Relaxed structures: I4/mmm In(101) on Im-3m Fe(110)

5 cells of In(101) on 8 of Fe(110), with [10-1] along [001]; the film is strained by −0.9% and −2.3% in the plane and +2.8% along its normal. The learned potential PET-MAD placed the film on the substrate, for up to three pairs of terminations. DFT then relaxed up to 6 Å on each side of the interface, with the rest of the substrate held and the rest of the film rigid, and the same atoms of each slab alone.

The interface (Fe48In25), relaxed in r2SCAN+rVV10:
73
Lattice="-3.2966 -4.6621 0 4.9449 -6.9932 0 0 0 38.4" pbc="T T F"
Fe 1.648 -8.159 7.417
Fe -1.648 -5.828 7.417
Fe 0.824 -5.828 7.417
Fe 3.297 -5.828 7.417
Fe -2.472 -3.497 7.417
Fe 0 -3.497 7.417
Fe 2.473 -3.497 7.417
Fe -0.824 -1.165 7.417
Fe 0.824 -9.324 9.436
Fe 0 -6.993 9.436
Fe 2.472 -6.993 9.436
Fe -0.824 -4.662 9.436
Fe 1.648 -4.662 9.436
Fe -1.648 -2.331 9.436
Fe 0.824 -2.331 9.436
Fe 0 0 9.436
Fe 1.648 -8.159 11.454
Fe -1.648 -5.828 11.454
Fe 0.824 -5.828 11.454
Fe 3.297 -5.828 11.454
Fe -2.472 -3.497 11.454
Fe 0 -3.497 11.454
Fe 2.472 -3.497 11.454
Fe -0.824 -1.166 11.454
Fe 0.825 -9.327 13.463
Fe -0.001 -6.997 13.469
Fe 2.476 -6.992 13.46
Fe -3.29 -4.659 13.472
Fe -0.819 -4.664 13.473
Fe 1.652 -4.657 13.472
Fe -1.648 -2.337 13.473
Fe 0.824 -2.329 13.471
Fe 1.633 -8.184 15.449
Fe -1.639 -5.824 15.484
Fe 0.831 -5.821 15.479
Fe 3.317 -5.806 15.469
Fe -2.468 -3.502 15.521
Fe 0.006 -3.492 15.484
Fe 2.471 -3.497 15.514
Fe -0.816 -1.161 15.48
Fe 2.443 -7.03 17.311
Fe 0.053 -6.921 17.52
Fe -0.866 -4.599 17.506
Fe 0.9 -2.365 17.485
Fe -1.589 -2.254 17.526
Fe 0.851 -9.3 17.599
Fe 4.891 -7.025 17.572
Fe 1.649 -4.72 17.573
In 2.484 -10.265 19.816
In -0.561 -8.106 19.821
In 2.864 -6.495 19.811
In 0.098 -5.148 19.934
In 0.111 -1.663 19.933
In -0.249 -8.26 22.747
In 2.683 -6.878 22.742
In 2.362 -10.107 22.752
In 0.07 -4.961 22.861
In 0.414 -1.719 22.851
In 0.763 -9.64 25.542
In 3.73 -8.241 25.542
In 1.093 -6.376 25.542
In -1.544 -4.512 25.542
In 1.423 -3.113 25.542
In 1.519 -11.379 28.267
In 1.849 -8.115 28.267
In -0.788 -6.25 28.267
In 2.179 -4.851 28.267
In -0.458 -2.987 28.267
In 2.604 -9.843 31.021
In -0.033 -7.978 31.021
In 2.934 -6.579 31.021
In 0.297 -4.714 31.021
In 0.626 -1.451 31.021

The strained slab of I4/mmm In(101) alone (In25), relaxed in r2SCAN+rVV10:
25
Lattice="-3.2966 -4.6621 0 4.9449 -6.9932 0 0 0 24" pbc="T T F"
In 1.511 -8.345 6.52
In 4.478 -6.946 6.52
In -1.126 -6.48 6.52
In 1.841 -5.081 6.52
In -0.796 -3.216 6.52
In 2.299 -9.989 9.234
In -0.338 -8.124 9.234
In 2.629 -6.725 9.234
In -0.008 -4.861 9.234
In 0.321 -1.597 9.234
In 0.404 -9.805 11.981
In 3.371 -8.406 11.981
In 0.734 -6.541 11.981
In -1.904 -4.676 11.981
In 1.063 -3.278 11.981
In 1.49 -8.28 14.706
In 4.457 -6.881 14.706
In -1.147 -6.415 14.706
In 1.82 -5.016 14.706
In -0.818 -3.152 14.706
In 2.245 -10.008 17.46
In -0.392 -8.143 17.46
In 2.575 -6.744 17.46
In -0.063 -4.879 17.46
In 0.267 -1.616 17.46
